Relaxed structures from a DFT study of Cl at the Σ7 (0001) twist grain boundary in hcp Ru

They can include metastable forms and reference structures, such as a clean host or a free molecule. Learned potentials proposed many of the starting structures, and made any amorphous part.

A slab (ClRu252), relaxed in r2SCAN with the first 42 atoms held:
253
Lattice="12.3917 0 0 -6.1959 10.7316 0 0 0 36.44" pbc="T T F"
Ru -0.404 1.616 17.037
Ru 4.999 2.562 17.022
Ru 7.678 3.186 17.038
Ru 5.791 5.193 17.037
Ru -1.197 6.139 17.022
Ru 1.482 6.764 17.038
Ru -0.404 8.771 17.037
Ru 4.999 9.717 17.022
Ru -4.714 10.341 17.038
Ru 4.094 0.047 17.108
Ru 6.776 0.592 17.065
Ru 9.41 1.075 17.054
Ru 2.312 2.092 17.068
Ru 10.29 3.625 17.108
Ru 0.58 4.17 17.065
Ru 3.214 4.652 17.054
Ru 8.508 5.67 17.068
Ru 4.094 7.202 17.108
Ru 6.776 7.747 17.065
Ru -2.982 8.229 17.054
Ru 2.312 9.247 17.068
Ru 2.089 3.521 19.33
Ru 8.285 7.098 19.33
Ru 2.089 10.676 19.33
Ru 5.636 0.456 19.384
Ru 2.968 0.955 19.371
Ru 0.403 1.478 19.4
Ru 10.098 1.994 19.373
Ru 7.394 2.418 19.402
Ru 4.719 3.048 19.416
Ru -0.56 4.034 19.384
Ru 9.164 4.532 19.371
Ru 6.599 5.055 19.4
Ru 3.901 5.571 19.373
Ru 1.198 5.995 19.402
Ru -1.477 6.625 19.416
Ru 5.636 7.611 19.384
Ru 2.968 8.11 19.371
Ru 0.403 8.633 19.4
Ru -2.294 9.148 19.373
Ru -4.998 9.573 19.402
Ru 4.719 10.202 19.416
Cl 10.583 2.113 4.552
Ru 8.19 0.038 6.503
Ru 10.879 0.577 6.49
Ru 1.181 1.076 6.505
Ru 3.803 1.6 6.501
Ru 6.44 2.105 6.502
Ru 9.106 2.618 6.487
Ru -0.627 3.133 6.487
Ru 2.042 3.641 6.501
Ru 4.674 4.154 6.504
Ru 7.33 4.683 6.502
Ru -2.407 5.218 6.504
Ru 0.261 5.7 6.502
Ru 2.915 6.203 6.502
Ru 5.572 6.702 6.502
Ru -4.172 7.226 6.499
Ru -1.514 7.73 6.505
Ru 1.138 8.239 6.503
Ru 3.785 8.741 6.501
Ru 6.464 9.254 6.502
Ru -3.287 9.773 6.503
Ru -0.627 10.287 6.503
Ru 6.747 0.579 8.544
Ru 9.397 1.084 8.543
Ru -0.325 1.597 8.542
Ru 2.324 2.111 8.545
Ru 4.981 2.621 8.544
Ru 7.624 3.137 8.54
Ru -2.105 3.651 8.545
Ru 0.56 4.162 8.542
Ru 3.208 4.664 8.544
Ru 5.866 5.178 8.543
Ru 8.518 5.687 8.545
Ru -1.216 6.198 8.541
Ru 1.436 6.707 8.544
Ru 4.09 7.223 8.547
Ru 6.746 7.735 8.546
Ru -0.334 8.754 8.55
Ru 2.324 9.264 8.546
Ru 4.978 9.766 8.539
Ru -4.759 10.286 8.542
Ru 4.093 0.065 8.553
Ru -2.987 8.244 8.55
Ru 8.225 0.067 10.669
Ru 10.878 0.577 10.675
Ru 1.141 1.088 10.68
Ru 3.796 1.599 10.681
Ru 6.455 2.108 10.687
Ru 9.109 2.621 10.669
Ru -0.628 3.133 10.668
Ru 2.026 3.641 10.675
Ru 4.684 4.155 10.688
Ru 7.34 4.664 10.687
Ru -2.399 5.173 10.675
Ru 0.255 5.684 10.688
Ru 2.913 6.196 10.681
Ru 5.566 6.711 10.68
Ru 8.222 7.218 10.674
Ru -1.513 7.731 10.688
Ru 1.144 8.241 10.685
Ru 3.796 8.753 10.682
Ru 6.452 9.266 10.687
Ru -3.283 9.775 10.681
Ru -0.628 10.288 10.68
Ru 4.096 0.064 12.846
Ru 6.751 0.576 12.834
Ru 9.405 1.09 12.835
Ru -0.341 1.6 12.831
Ru 2.325 2.108 12.835
Ru 4.983 2.615 12.83
Ru 7.638 3.139 12.831
Ru -2.1 3.638 12.845
Ru 0.554 4.152 12.833
Ru 3.207 4.665 12.836
Ru 5.857 5.176 12.832
Ru 8.522 5.686 12.835
Ru -1.213 6.192 12.83
Ru 1.441 6.716 12.832
Ru 4.096 7.218 12.846
Ru 6.751 7.731 12.834
Ru -2.989 8.243 12.837
Ru -0.339 8.753 12.833
Ru 2.325 9.263 12.835
Ru 4.983 9.771 12.829
Ru -4.755 10.294 12.831
Ru 8.223 0.059 14.924
Ru 2.027 3.636 14.926
Ru 8.223 7.213 14.924
Ru 10.87 0.563 14.965
Ru 1.135 1.103 14.96
Ru 3.792 1.588 14.96
Ru 6.475 2.106 14.961
Ru 9.116 2.618 14.967
Ru -0.623 3.141 14.961
Ru 4.674 4.139 14.966
Ru 7.33 4.681 14.961
Ru -2.404 5.166 14.959
Ru 0.279 5.684 14.961
Ru 2.92 6.195 14.968
Ru 5.573 6.719 14.961
Ru -1.522 7.716 14.966
Ru 1.134 8.258 14.96
Ru 3.792 8.742 14.961
Ru 6.475 9.261 14.961
Ru -3.277 9.773 14.968
Ru -0.622 10.296 14.961
Ru 1.523 0.43 21.478
Ru 11.259 0.977 21.477
Ru 8.605 1.467 21.477
Ru 5.921 1.978 21.472
Ru 3.272 2.49 21.478
Ru 0.629 3.008 21.47
Ru 10.359 3.515 21.513
Ru 7.719 4.007 21.478
Ru 5.063 4.555 21.477
Ru 2.41 5.044 21.477
Ru -0.274 5.555 21.472
Ru -2.924 6.067 21.478
Ru 6.825 6.585 21.47
Ru 4.163 7.092 21.514
Ru 1.523 7.584 21.478
Ru -1.133 8.132 21.477
Ru -3.786 8.621 21.477
Ru 5.921 9.132 21.472
Ru 3.272 9.645 21.478
Ru 0.629 10.163 21.47
Ru -2.032 10.669 21.514
Ru 5.643 0.444 23.603
Ru 2.989 0.959 23.603
Ru 0.342 1.466 23.607
Ru 10.071 1.981 23.605
Ru 7.412 2.484 23.607
Ru 4.757 3.008 23.609
Ru 2.103 3.514 23.593
Ru -0.553 4.021 23.602
Ru 9.185 4.536 23.603
Ru 6.537 5.043 23.607
Ru 3.875 5.558 23.605
Ru 1.216 6.061 23.607
Ru -1.439 6.585 23.609
Ru -4.093 7.092 23.593
Ru 5.643 7.598 23.602
Ru 2.989 8.113 23.603
Ru 0.342 8.621 23.607
Ru -2.321 9.135 23.605
Ru -4.98 9.639 23.607
Ru 4.757 10.162 23.609
Ru 2.103 10.669 23.593
Ru 1.513 0.448 25.757
Ru 11.249 0.958 25.756
Ru 8.595 1.468 25.762
Ru 5.94 1.979 25.754
Ru 3.282 2.49 25.761
Ru 0.628 3.003 25.76
Ru -2.027 3.513 25.768
Ru 7.709 4.025 25.756
Ru 5.053 4.535 25.755
Ru 2.399 5.045 25.762
Ru -0.256 5.556 25.754
Ru -2.914 6.068 25.761
Ru 6.824 6.58 25.76
Ru 4.169 7.09 25.768
Ru 1.513 7.602 25.756
Ru -1.143 8.112 25.755
Ru -3.797 8.622 25.761
Ru 5.94 9.133 25.754
Ru 3.282 9.645 25.761
Ru 0.628 10.157 25.76
Ru -2.027 10.667 25.768
Ru 5.647 0.445 27.892
Ru 2.989 0.957 27.891
Ru 0.334 1.468 27.894
Ru 10.071 1.978 27.892
Ru 7.415 2.49 27.893
Ru 4.76 3 27.894
Ru 2.104 3.512 27.89
Ru -0.549 4.023 27.892
Ru 9.185 4.535 27.891
Ru 6.53 5.045 27.894
Ru 3.875 5.555 27.892
Ru 1.219 6.067 27.893
Ru -1.436 6.577 27.894
Ru -4.092 7.089 27.89
Ru 5.647 7.6 27.892
Ru 2.99 8.112 27.891
Ru 0.334 8.622 27.894
Ru -2.321 9.132 27.892
Ru -4.976 9.644 27.893
Ru 4.76 10.155 27.894
Ru 2.104 10.666 27.89
Ru 1.516 0.445 29.938
Ru 11.25 0.959 29.937
Ru 8.595 1.471 29.939
Ru 5.938 1.979 29.937
Ru 3.285 2.49 29.939
Ru 0.628 3.001 29.939
Ru -2.027 3.512 29.94
Ru 7.712 4.022 29.938
Ru 5.055 4.537 29.937
Ru 2.399 5.048 29.939
Ru -0.258 5.556 29.937
Ru -2.911 6.067 29.939
Ru 6.823 6.578 29.939
Ru 4.169 7.089 29.94
Ru 1.516 7.6 29.938
Ru -1.141 8.114 29.937
Ru -3.796 8.625 29.939
Ru 5.938 9.133 29.937
Ru 3.285 9.644 29.939
Ru 0.628 10.155 29.939
Ru -2.027 10.667 29.94

A slab (ClRu252), relaxed in r2SCAN with the first 42 atoms held:
253
Lattice="12.3917 0 0 -6.1959 10.7316 0 0 0 36.44" pbc="T T F"
Ru -0.404 1.616 17.037
Ru 4.999 2.562 17.022
Ru 7.678 3.186 17.038
Ru 5.791 5.193 17.037
Ru -1.197 6.139 17.022
Ru 1.482 6.764 17.038
Ru -0.404 8.771 17.037
Ru 4.999 9.717 17.022
Ru -4.714 10.341 17.038
Ru 4.094 0.047 17.108
Ru 6.776 0.592 17.065
Ru 9.41 1.075 17.054
Ru 2.312 2.092 17.068
Ru 10.29 3.625 17.108
Ru 0.58 4.17 17.065
Ru 3.214 4.652 17.054
Ru 8.508 5.67 17.068
Ru 4.094 7.202 17.108
Ru 6.776 7.747 17.065
Ru -2.982 8.229 17.054
Ru 2.312 9.247 17.068
Ru 2.089 3.521 19.33
Ru 8.285 7.098 19.33
Ru 2.089 10.676 19.33
Ru 5.636 0.456 19.384
Ru 2.968 0.955 19.371
Ru 0.403 1.478 19.4
Ru 10.098 1.994 19.373
Ru 7.394 2.418 19.402
Ru 4.719 3.048 19.416
Ru -0.56 4.034 19.384
Ru 9.164 4.532 19.371
Ru 6.599 5.055 19.4
Ru 3.901 5.571 19.373
Ru 1.198 5.995 19.402
Ru -1.477 6.625 19.416
Ru 5.636 7.611 19.384
Ru 2.968 8.11 19.371
Ru 0.403 8.633 19.4
Ru -2.294 9.148 19.373
Ru -4.998 9.573 19.402
Ru 4.719 10.202 19.416
Cl 7.633 3.129 4.57
Ru 8.234 0.015 6.51
Ru 10.888 0.564 6.503
Ru 1.148 1.085 6.502
Ru 3.79 1.591 6.503
Ru 6.446 2.094 6.483
Ru 9.123 2.614 6.483
Ru -0.616 3.124 6.503
Ru 2.025 3.635 6.501
Ru 4.639 4.163 6.513
Ru 7.337 4.674 6.483
Ru -2.362 5.203 6.511
Ru 0.264 5.676 6.506
Ru 2.917 6.198 6.504
Ru 5.569 6.713 6.502
Ru -4.165 7.226 6.501
Ru -1.513 7.731 6.504
Ru 1.138 8.239 6.505
Ru 3.804 8.748 6.503
Ru 6.454 9.262 6.503
Ru -3.284 9.766 6.501
Ru -0.63 10.274 6.503
Ru 6.746 0.571 8.541
Ru 9.412 1.085 8.54
Ru -0.327 1.594 8.547
Ru 2.327 2.105 8.547
Ru 4.978 2.613 8.538
Ru -2.096 3.637 8.543
Ru 0.554 4.149 8.548
Ru 3.21 4.664 8.545
Ru 5.866 5.177 8.539
Ru 8.52 5.687 8.54
Ru -1.213 6.195 8.543
Ru 1.441 6.705 8.55
Ru 6.75 7.731 8.549
Ru -2.986 8.239 8.546
Ru -0.331 8.75 8.547
Ru 2.325 9.258 8.546
Ru 4.981 9.773 8.544
Ru -4.755 10.283 8.545
Ru 4.093 0.06 8.551
Ru 7.636 3.128 8.563
Ru 4.097 7.216 8.55
Ru 8.225 0.062 10.678
Ru 10.878 0.575 10.683
Ru 1.145 1.083 10.685
Ru 3.802 1.595 10.675
Ru 6.455 2.105 10.679
Ru 9.112 2.617 10.674
Ru -0.63 3.13 10.676
Ru 2.03 3.639 10.675
Ru 4.685 4.15 10.692
Ru 7.342 4.66 10.678
Ru -2.397 5.171 10.684
Ru 0.259 5.682 10.688
Ru 2.916 6.194 10.683
Ru 5.57 6.702 10.676
Ru 8.225 7.213 10.669
Ru -1.512 7.728 10.689
Ru 1.146 8.238 10.687
Ru 3.799 8.749 10.681
Ru 6.455 9.259 10.686
Ru -3.28 9.772 10.681
Ru -0.624 10.286 10.675
Ru 4.096 0.061 12.846
Ru 6.751 0.575 12.833
Ru 9.404 1.087 12.836
Ru -0.337 1.596 12.832
Ru 2.327 2.106 12.836
Ru 4.986 2.612 12.829
Ru 7.638 3.137 12.837
Ru -2.1 3.637 12.845
Ru 0.557 4.15 12.834
Ru 3.208 4.662 12.838
Ru 5.861 5.173 12.831
Ru 8.521 5.682 12.835
Ru -1.212 6.19 12.832
Ru 1.442 6.714 12.832
Ru 4.097 7.216 12.846
Ru 6.753 7.729 12.835
Ru -2.988 8.239 12.837
Ru -0.338 8.751 12.832
Ru 2.328 9.261 12.837
Ru 4.985 9.767 12.831
Ru -4.754 10.291 12.832
Ru 8.224 0.057 14.927
Ru 2.029 3.635 14.926
Ru 8.224 7.212 14.925
Ru 10.871 0.561 14.965
Ru 1.134 1.103 14.961
Ru 3.792 1.586 14.96
Ru 6.475 2.105 14.961
Ru 9.116 2.617 14.968
Ru -0.622 3.14 14.961
Ru 4.674 4.138 14.967
Ru 7.33 4.679 14.961
Ru -2.403 5.164 14.962
Ru 0.28 5.682 14.961
Ru 2.92 6.194 14.969
Ru 5.574 6.718 14.961
Ru -1.521 7.715 14.966
Ru 1.134 8.258 14.961
Ru 3.793 8.741 14.961
Ru 6.476 9.26 14.961
Ru -3.276 9.771 14.968
Ru -0.623 10.294 14.961
Ru 1.523 0.431 21.477
Ru 11.258 0.979 21.477
Ru 8.605 1.468 21.477
Ru 5.921 1.979 21.472
Ru 3.272 2.491 21.478
Ru 0.629 3.009 21.47
Ru 10.359 3.516 21.513
Ru 7.719 4.008 21.477
Ru 5.062 4.556 21.477
Ru 2.409 5.045 21.477
Ru -0.275 5.556 21.472
Ru -2.924 6.068 21.478
Ru 6.825 6.586 21.47
Ru 4.163 7.094 21.513
Ru 1.523 7.585 21.477
Ru -1.134 8.133 21.477
Ru -3.787 8.622 21.477
Ru 5.921 9.133 21.472
Ru 3.271 9.646 21.477
Ru 0.629 10.164 21.47
Ru -2.033 10.671 21.513
Ru 5.643 0.446 23.602
Ru 2.988 0.961 23.603
Ru 0.341 1.468 23.607
Ru 10.07 1.983 23.604
Ru 7.411 2.486 23.607
Ru 4.756 3.01 23.608
Ru 2.102 3.517 23.593
Ru -0.553 4.024 23.602
Ru 9.184 4.538 23.602
Ru 6.537 5.046 23.607
Ru 3.874 5.56 23.604
Ru 1.215 6.063 23.607
Ru -1.44 6.587 23.608
Ru -4.093 7.094 23.593
Ru 5.643 7.601 23.602
Ru 2.989 8.116 23.603
Ru 0.341 8.623 23.607
Ru -2.322 9.137 23.604
Ru -4.981 9.641 23.607
Ru 4.756 10.164 23.608
Ru 2.102 10.671 23.593
Ru 1.512 0.451 25.756
Ru 11.248 0.961 25.755
Ru 8.593 1.471 25.761
Ru 5.938 1.982 25.753
Ru 3.281 2.494 25.76
Ru 0.627 3.006 25.759
Ru -2.029 3.516 25.767
Ru 7.708 4.028 25.756
Ru 5.052 4.538 25.755
Ru 2.397 5.048 25.761
Ru -0.258 5.559 25.753
Ru -2.915 6.071 25.76
Ru 6.823 6.583 25.759
Ru 4.167 7.093 25.767
Ru 1.512 7.605 25.756
Ru -1.144 8.116 25.755
Ru -3.798 8.625 25.761
Ru 5.938 9.136 25.753
Ru 3.281 9.648 25.76
Ru 0.627 10.161 25.759
Ru -2.029 10.67 25.767
Ru 5.645 0.449 27.891
Ru 2.988 0.961 27.89
Ru 0.333 1.472 27.892
Ru 10.069 1.982 27.891
Ru 7.414 2.494 27.892
Ru 4.759 3.004 27.893
Ru 2.103 3.516 27.889
Ru -0.551 4.027 27.891
Ru 9.184 4.539 27.89
Ru 6.529 5.049 27.893
Ru 3.873 5.559 27.891
Ru 1.218 6.071 27.892
Ru -1.437 6.582 27.893
Ru -4.093 7.093 27.889
Ru 5.645 7.604 27.891
Ru 2.988 8.116 27.89
Ru 0.333 8.626 27.892
Ru -2.323 9.136 27.891
Ru -4.978 9.648 27.892
Ru 4.759 10.159 27.893
Ru 2.103 10.67 27.889
Ru 1.514 0.45 29.936
Ru 11.249 0.964 29.936
Ru 8.594 1.475 29.938
Ru 5.936 1.983 29.936
Ru 3.284 2.494 29.937
Ru 0.626 3.005 29.938
Ru -2.029 3.517 29.939
Ru 7.71 4.027 29.936
Ru 5.053 4.541 29.936
Ru 2.398 5.052 29.938
Ru -0.26 5.56 29.936
Ru -2.912 6.071 29.937
Ru 6.822 6.582 29.938
Ru 4.167 7.094 29.939
Ru 1.514 7.604 29.936
Ru -1.143 8.118 29.936
Ru -3.798 8.629 29.938
Ru 5.936 9.137 29.936
Ru 3.284 9.648 29.937
Ru 0.626 10.16 29.938
Ru -2.029 10.671 29.939
